Relaxed crystal structures

Ge2Sb2S5 (P-3m1), relaxed in optB86b-vdW:
{"group": "P-3m1", "cell": {"a": 3.808, "c": 16.225}, "sites": [["Ge", "2c", 0, 0, 0.3428], ["Sb", "2d", "1/3", "2/3", 0.1147], ["S", "1a", 0, 0, 0], ["S", "2d", "1/3", "2/3", 0.4165], ["S", "2d", "1/3", "2/3", 0.7911]]}

GaSbS3 (Pnma), relaxed in optB86b-vdW:
{"group": "Pnma", "cell": {"a": 9.025, "b": 3.859, "c": 12.965}, "sites": [["Ga", "4c", 0.0983, 0.25, 0.0733], ["Sb", "4c", 0.4812, 0.75, 0.1305], ["S", "4c", 0.2803, 0.25, 0.1914], ["S", "4c", 0.3477, 0.75, 0.9643], ["S", "4c", 0.9486, 0.75, 0.1046]]}

TiSbS3 (Pnma), no spin, relaxed in optB86b-vdW:
{"group": "Pnma", "cell": {"a": 8.671, "b": 3.558, "c": 13.362}, "sites": [["Ti", "4c", 0.1362, 0.25, 0.0418], ["Sb", "4c", 0.4788, 0.75, 0.1581], ["S", "4c", 0.2818, 0.25, 0.2055], ["S", "4c", 0.3285, 0.75, 0.9907], ["S", "4c", 0.9866, 0.75, 0.1172]]}

Sb2TeS2 (P2/c), relaxed in optB86b-vdW:
{"group": "P2/c", "cell": {"a": 6.045, "b": 4.129, "c": 13.897, "beta": 126.42}, "sites": [["Sb", "4g", 0.1809, 0.232, 0.9496], ["S", "4g", 0.2882, 0.7554, 0.1013], ["Te", "2e", 0, 0.7493, 0.75]]}

SbTeS (C2/m), relaxed in optB86b-vdW:
{"group": "C2/m", "cell": {"a": 15.032, "b": 4.116, "c": 5.942, "beta": 107.99}, "sites": [["Sb", "4i", 0.1606, 0, 0.2632], ["Te", "4i", 0.4907, 0, 0.734], ["S", "4i", 0.2101, 0, 0.7011]]}

TiGeSb2S6 (P6322), relaxed in optB86b-vdW:
{"group": "P6_322", "cell": {"a": 6.413, "c": 13.414}, "sites": [["Ti", "2c", "1/3", "2/3", 0.25], ["Ge", "2b", 0, 0, 0.25], ["Sb", "4f", "1/3", "2/3", 0.5694], ["S", "12i", 0.6491, 0.6845, 0.3568]]}

TiGeSb2S6 (P6322), no spin, relaxed in optB86b-vdW:
{"group": "P6_322", "cell": {"a": 6.322, "c": 13.607}, "sites": [["Ti", "2c", "1/3", "2/3", 0.25], ["Ge", "2d", "1/3", "2/3", 0.75], ["Sb", "4f", "1/3", "2/3", 0.4715], ["S", "12i", 0.6587, 0.6883, 0.3565]]}

NbSbS3 (Pnma), relaxed in optB86b-vdW:
{"group": "Pnma", "cell": {"a": 8.634, "b": 3.525, "c": 13.702}, "sites": [["Nb", "4c", 0.125, 0.25, 0.0378], ["Sb", "4c", 0.481, 0.75, 0.1584], ["S", "4c", 0.2819, 0.25, 0.1998], ["S", "4c", 0.3273, 0.75, 0.9909], ["S", "4c", 0.9859, 0.75, 0.1286]]}

Cu2GeSb2S6 (I-42m), relaxed in optB86b-vdW:
{"group": "I-42m", "cell": {"a": 9.922, "c": 10.778}, "sites": [["Ge", "4d", 0, 0.5, 0.25], ["Cu", "8g", 0.2651, 0, 0.5], ["Sb", "8i", 0.2781, 0.2781, 0.2866], ["S", "8i", 0.1216, 0.1216, 0.3758], ["S", "16j", 0.1068, 0.3554, 0.1214]]}

Cu2GeSb2S6 (P-42c), relaxed in optB86b-vdW:
{"group": "P-42c", "cell": {"a": 10.46, "c": 9.562}, "sites": [["Ge", "4i", 0.2464, 0.5, 0.25], ["Cu", "4j", 0, 0.7371, 0.25], ["Cu", "2e", 0, 0, 0], ["Cu", "2f", 0.5, 0.5, 0], ["Sb", "8n", 0.2673, 0.7928, 0.034], ["S", "8n", 0.1186, 0.6073, 0.0994], ["S", "8n", 0.3649, 0.624, 0.8655], ["S", "8n", 0.1195, 0.8644, 0.8594]]}

Cu2GeSb2S6 (Cm), relaxed in optB86b-vdW:
{"group": "Cm", "cell": {"a": 9.637, "b": 14.664, "c": 8.872, "beta": 123.37}, "sites": [["Ge", "4b", 0.625, 0.1225, 0.25], ["Cu", "4b", 0.3721, 0.1213, 0.7666], ["Cu", "4b", 0.4903, 0.2443, 0.5035], ["Sb", "2a", 0.5262, 0, 0.591], ["Sb", "2a", 0.0341, 0, 0.4628], ["Sb", "4b", 0.6934, 0.2844, 0.9701], ["S", "2a", 0.467, 0, 0.2344], ["S", "4b", 0.3269, 0.1224, 0.4818], ["S", "2a", 0.2248, 0, 0.7879], ["S", "4b", 0.8701, 0.1221, 0.5153], ["S", "4b", 0.6485, 0.1157, 0.0111], ["S", "4b", -0.0086, 0.2514, 0.2421], ["S", "4b", 0.7554, 0.2353, 0.755]]}

Cu2GeSb2S6 (Cc), no spin, relaxed in optB86b-vdW:
{"group": "Cc", "cell": {"a": 14.077, "b": 14.088, "c": 10.448, "beta": 89.72}, "sites": [["Ge", "4a", 0.25, -0.0064, 0.25], ["Ge", "4a", 0.1296, 0.6242, 0.506], ["Cu", "4a", 0.873, 0.878, 0.5021], ["Cu", "4a", 0.2541, 0.5074, 0.2474], ["Cu", "4a", 0.1286, 0.8785, 0.5027], ["Cu", "4a", 0.8726, 0.6232, 0.4981], ["Sb", "4a", 0.2919, 0.7223, 0.2608], ["Sb", "4a", 0.7276, 0.7454, 0.2922], ["Sb", "4a", 0.9897, 0.0182, 0.7179], ["Sb", "4a", 0.0022, 0.4499, 0.7205], ["S", "4a", 0.1256, 0.7475, 0.3707], ["S", "4a", 0.2223, 0.6253, 0.0973], ["S", "4a", 0.2362, 0.8671, 0.121], ["S", "4a", 0.8905, 0.7499, 0.3608], ["S", "4a", 0.7651, 0.8709, 0.1212], ["S", "4a", 0.7685, 0.6214, 0.1209], ["S", "4a", 0.0012, 0.8575, 0.636], ["S", "4a", 0.8773, 0.9796, 0.8881], ["S", "4a", 0.1255, 0.9863, 0.8815], ["S", "4a", 0.0017, 0.6223, 0.6383], ["S", "4a", 0.1199, 0.5094, 0.884], ["S", "4a", 0.8804, 0.5179, 0.8762]]}

Cu2GeSb2S6 (P-42m), relaxed in optB86b-vdW:
{"group": "P-42m", "cell": {"a": 10.422, "c": 9.58}, "sites": [["Ge", "4k", 0.2444, 0, 0.5], ["Cu", "4l", 0.2652, 0.5, 0], ["Cu", "4m", 0, 0.5, 0.2413], ["Sb", "4n", 0.3056, 0.3056, 0.2409], ["Sb", "4n", 0.7738, 0.7738, 0.8134], ["S", "4n", 0.1185, 0.1185, 0.3505], ["S", "8o", 0.1177, 0.3607, 0.1053], ["S", "4n", 0.6105, 0.6105, 0.8367], ["S", "8o", 0.6268, 0.8691, 0.6209]]}

CuGeSbS4 (R3c), relaxed in optB86b-vdW:
{"group": "R3c", "cell": {"a": 14.323, "c": 17.41}, "sites": [["Ge", "18b", -0.0078, 0.7524, 0.25], ["Cu", "18b", 0.7561, 0.7544, 0.2513], ["Sb", "18b", 0.808, 0.6149, 0.9108], ["S", "18b", 0.9244, 0.8417, 0.1984], ["S", "18b", 0.8354, 0.6805, 0.047], ["S", "18b", 0.7592, 0.7573, 0.8816], ["S", "18b", 0, 0.7604, 0.885]]}

Cu2GeSb2S6 (Cmc21), no spin, relaxed in optB86b-vdW:
{"group": "Cmc2_1", "cell": {"a": 14.273, "b": 14.265, "c": 10.154}, "sites": [["Ge", "8b", 0.1277, 0.8756, 0.5], ["Cu", "8b", 0.1297, 0.6243, 0.5023], ["Cu", "8b", 0.2524, 0.0119, 0.2609], ["Sb", "4a", 0, 0.0745, 0.283], ["Sb", "4a", 0, 0.4801, 0.2822], ["Sb", "8b", 0.2885, 0.7878, 0.7438], ["S", "4a", 0, 0.8775, 0.3577], ["S", "8b", 0.1178, 0.9967, 0.1291], ["S", "4a", 0, 0.642, 0.3705], ["S", "8b", 0.1238, 0.5146, 0.1208], ["S", "8b", 0.117, 0.7557, 0.6422], ["S", "8b", 0.2451, 0.6289, 0.8758], ["S", "8b", 0.2193, 0.8756, 0.9201]]}

Cu7Ge8Sb5S24 (P1), relaxed in optB86b-vdW:
{"group": "P1", "cell": {"a": 10.374, "b": 10.398, "c": 9.397, "alpha": 89.95, "beta": 90.03, "gamma": 89.98}, "sites": [["Ge", "1a", 0.25, 0, 0.5], ["Ge", "1a", 0.7637, 0.0178, 0.4993], ["Ge", "1a", 0.4941, 0.2705, -0.0085], ["Ge", "1a", 0.5187, 0.7558, -0.0122], ["Ge", "1a", 0.0095, 0.5138, 0.2451], ["Ge", "1a", 0.2746, 0.7204, 0.7225], ["Ge", "1a", 0.8025, 0.7778, 0.7658], ["Ge", "1a", 0.2177, 0.2442, 0.7651], ["Cu", "1a", 0.0129, 0.5167, 0.7379], ["Cu", "1a", 0.2665, 0.5078, -0.0136], ["Cu", "1a", 0.7501, 0.5157, -0.013], ["Cu", "1a", 0.0051, 0.2529, 0.499], ["Cu", "1a", 0.0134, 0.7697, 0.5019], ["Cu", "1a", 0.5076, 0.0115, 0.2433], ["Cu", "1a", 0.5064, 0.0105, 0.7428], ["Sb", "1a", 0.2832, 0.3, 0.3235], ["Sb", "1a", 0.7302, 0.7247, 0.3168], ["Sb", "1a", 0.7938, 0.2342, 0.1805], ["Sb", "1a", 0.2224, 0.7888, 0.1706], ["Sb", "1a", 0.7405, 0.3084, 0.7209], ["S", "1a", 0.1252, 0.117, 0.3462], ["S", "1a", 0.3656, 0.1425, 0.1199], ["S", "1a", 0.1342, 0.3755, 0.1208], ["S", "1a", 0.8908, 0.9054, 0.3473], ["S", "1a", 0.6506, 0.8828, 0.1174], ["S", "1a", 0.883, 0.65, 0.1191], ["S", "1a", 0.8918, 0.1251, 0.6522], ["S", "1a", 0.638, 0.1379, 0.8847], ["S", "1a", 0.8997, 0.3767, 0.8911], ["S", "1a", 0.1257, 0.8971, 0.6555], ["S", "1a", 0.3751, 0.8859, 0.8851], ["S", "1a", 0.1248, 0.6532, 0.8913], ["S", "1a", 0.625, 0.632, 0.8337], ["S", "1a", 0.6341, 0.8776, 0.6051], ["S", "1a", 0.8655, 0.6279, 0.5945], ["S", "1a", 0.3935, 0.3934, 0.833], ["S", "1a", 0.3809, 0.1442, 0.6018], ["S", "1a", 0.151, 0.3942, 0.5946], ["S", "1a", 0.6156, 0.395, 0.1406], ["S", "1a", 0.637, 0.1537, 0.3742], ["S", "1a", 0.8704, 0.3886, 0.3721], ["S", "1a", 0.4032, 0.6293, 0.1402], ["S", "1a", 0.3782, 0.8697, 0.3706], ["S", "1a", 0.1471, 0.6382, 0.3706]]}

Cu2GeSb2S6 (P1), no spin, relaxed in optB86b-vdW:
{"group": "P1", "cell": {"a": 10.13, "b": 10.242, "c": 10.031, "alpha": 89.49, "beta": 89.56, "gamma": 90.05}, "sites": [["Ge", "1a", 0.25, 0, 0.5], ["Ge", "1a", 0.5041, 0.2416, -0.0036], ["Ge", "1a", -0.0157, 0.5022, 0.2462], ["Ge", "1a", 0.5036, 0.0063, 0.2507], ["Cu", "1a", 0.7635, -0.0092, 0.4985], ["Cu", "1a", 0.49, 0.7428, 0.012], ["Cu", "1a", -0.0104, 0.5069, 0.7611], ["Cu", "1a", 0.2576, 0.4992, 0.0177], ["Cu", "1a", 0.7531, 0.4962, -0.01], ["Cu", "1a", 0.0083, 0.2589, 0.4971], ["Cu", "1a", -0.0051, 0.7524, 0.4936], ["Cu", "1a", 0.5045, -0.0003, 0.7474], ["Sb", "1a", 0.2485, 0.3467, 0.3665], ["Sb", "1a", 0.7419, 0.7474, 0.3234], ["Sb", "1a", 0.7546, 0.2904, 0.7284], ["Sb", "1a", 0.3083, 0.7181, 0.7355], ["Sb", "1a", 0.7677, 0.7702, 0.7735], ["Sb", "1a", 0.1937, 0.2164, 0.7772], ["Sb", "1a", 0.7895, 0.2057, 0.2067], ["Sb", "1a", 0.2342, 0.7406, 0.1326], ["S", "1a", 0.1301, 0.1217, 0.3588], ["S", "1a", 0.3617, 0.1226, 0.123], ["S", "1a", 0.1165, 0.3578, 0.1425], ["S", "1a", 0.9142, 0.9051, 0.3469], ["S", "1a", 0.6367, 0.8832, 0.127], ["S", "1a", 0.872, 0.6397, 0.1182], ["S", "1a", 0.8945, 0.1167, 0.6379], ["S", "1a", 0.6436, 0.1147, 0.8824], ["S", "1a", 0.9089, 0.3511, 0.9025], ["S", "1a", 0.1289, 0.872, 0.6347], ["S", "1a", 0.362, 0.8885, 0.8936], ["S", "1a", 0.1299, 0.6364, 0.8884], ["S", "1a", 0.6074, 0.6121, 0.8634], ["S", "1a", 0.6126, 0.86, 0.6097], ["S", "1a", 0.8622, 0.6144, 0.6127], ["S", "1a", 0.3753, 0.3694, 0.8668], ["S", "1a", 0.3773, 0.1379, 0.6181], ["S", "1a", 0.1439, 0.3971, 0.6207], ["S", "1a", 0.6215, 0.3719, 0.1321], ["S", "1a", 0.623, 0.1364, 0.3848], ["S", "1a", 0.8495, 0.3764, 0.3795], ["S", "1a", 0.412, 0.5876, 0.1634], ["S", "1a", 0.3789, 0.8655, 0.374], ["S", "1a", 0.1292, 0.6076, 0.3726]]}

Cu2GeSb2S6 (Cm), relaxed in r2SCAN+rVV10:
{"group": "Cm", "cell": {"a": 10.369, "b": 14.21, "c": 14.202, "beta": 90.03}, "sites": [["Ge", "4b", 0.5, 0.1242, 0.125], ["Ge", "4b", 0.7387, 0.2513, 0.744], ["Cu", "4b", 0.2386, 0.2421, 0.2504], ["Cu", "4b", -0.0061, 0.1223, 0.3662], ["Cu", "4b", -0.0136, 0.129, 0.625], ["Cu", "4b", 0.4922, 0.128, 0.8709], ["Sb", "2a", 0.1923, 0, 0.3117], ["Sb", "2a", 0.7891, 0, 0.2197], ["Sb", "2a", 0.7855, 0, 0.7665], ["Sb", "2a", 0.2773, 0, 0.7183], ["Sb", "4b", 0.2111, 0.2744, 0.4847], ["Sb", "4b", 0.7084, 0.2944, -0.0024], ["S", "2a", 0.3668, 0, 0.1147], ["S", "4b", 0.0941, 0.1247, 0.2195], ["S", "2a", 0.8424, 0, 0.3805], ["S", "4b", 0.6161, 0.1238, 0.2553], ["S", "4b", 0.63, 0.1263, -0.0025], ["S", "4b", 0.8737, 0.2478, 0.1167], ["S", "4b", 0.3774, 0.2359, 0.3732], ["S", "2a", 0.8577, 0, 0.61], ["S", "4b", 0.6106, 0.1244, 0.736], ["S", "2a", 0.3602, 0, 0.8775], ["S", "4b", 0.1087, 0.123, 0.7615], ["S", "4b", 0.1207, 0.1183, 0.499], ["S", "4b", 0.3694, 0.2345, 0.6225], ["S", "4b", 0.864, 0.2379, 0.8743]]}

Cu2GeSb2S6 (C2), relaxed in optB86b-vdW:
{"group": "C2", "cell": {"a": 14.545, "b": 29.405, "c": 10.396, "beta": 135.73}, "sites": [["Ge", "2b", 0, 0.5833, 0.5], ["Ge", "4c", 0.0035, 0.1659, 0.7571], ["Ge", "2b", 0, 0.752, 0.5], ["Ge", "4c", 0.258, 0.3348, 0.7517], ["Cu", "4c", 0.5076, 0.0008, 0.2567], ["Cu", "4c", 0.2528, -0.0045, 0.7549], ["Cu", "2b", 0, 0.0849, 0.5], ["Cu", "4c", 0.2482, 0.1674, 0.2469], ["Cu", "2b", 0, 0.2483, 0.5], ["Cu", "4c", 0.5017, 0.3319, 0.2455], ["Cu", "2b", 0, 0.9118, 0.5], ["Cu", "2b", 0, 0.4174, 0.5], ["Sb", "4c", 0.2822, 0.0902, 0.9878], ["Sb", "4c", 0.2309, 0.0616, 0.4647], ["Sb", "4c", 0.286, 0.2343, 0.5666], ["Sb", "4c", 0.2193, 0.2744, 0.0051], ["Sb", "4c", 0.2823, 0.4261, 0.0281], ["Sb", "4c", 0.2119, 0.413, 0.4271], ["S", "4c", 0.1182, 0.1192, -0.0007], ["S", "4c", 0.116, 0.0377, 0.7529], ["S", "4c", 0.36, 0.0385, 0.2463], ["S", "4c", 0.3892, 0.0485, 0.7873], ["S", "4c", 0.1411, 0.1306, 0.5158], ["S", "4c", 0.3816, 0.1269, 0.5179], ["S", "4c", 0.1115, 0.2149, 0.2289], ["S", "4c", 0.1247, 0.293, 0.4855], ["S", "4c", 0.3573, 0.2939, 0.4766], ["S", "4c", 0.3814, 0.2827, 0.9866], ["S", "4c", 0.1407, 0.2074, 0.7711], ["S", "4c", 0.3786, 0.2103, 0.241], ["S", "4c", 0.1038, 0.4498, -0.0146], ["S", "4c", 0.1199, 0.3675, 0.7526], ["S", "4c", 0.3554, 0.363, 0.2417], ["S", "4c", 0.3862, 0.3812, 0.7687], ["S", "4c", 0.1442, 0.4627, 0.5347], ["S", "4c", 0.3914, 0.4597, 0.5306]]}
